Relaxed crystal structures

YFeH3 (Cmcm), relaxed in PBEsol:
{"group": "Cmcm", "cell": {"a": 3.569, "b": 11.103, "c": 4.513}, "sites": [["Y", "4c", 0, 0.1329, 0.25], ["Fe", "4c", 0, 0.4255, 0.25], ["H", "4c", 0, 0.927, 0.25], ["H", "8f", 0, 0.3179, 0.4833]]}

ThFeH3 (Cmcm), relaxed in PBEsol:
{"group": "Cmcm", "cell": {"a": 3.794, "b": 11.323, "c": 4.662}, "sites": [["Th", "4c", 0, 0.1262, 0.25], ["Fe", "4c", 0, 0.418, 0.25], ["H", "4c", 0, 0.9162, 0.25], ["H", "8f", 0, 0.3157, 0.4869]]}

LaCoH3 (Cmcm), relaxed in PBEsol:
{"group": "Cmcm", "cell": {"a": 3.825, "b": 11.623, "c": 4.758}, "sites": [["La", "4c", 0, 0.1297, 0.25], ["Co", "4c", 0, 0.4217, 0.25], ["H", "4c", 0, 0.9216, 0.25], ["H", "8f", 0, 0.3236, 0.4769]]}

ThCoH3 (Cmcm), relaxed in PBEsol:
{"group": "Cmcm", "cell": {"a": 3.756, "b": 11.467, "c": 4.672}, "sites": [["Th", "4c", 0, 0.132, 0.25], ["Co", "4c", 0, 0.4273, 0.25], ["H", "4c", 0, 0.9241, 0.25], ["H", "8f", 0, 0.318, 0.4806]]}
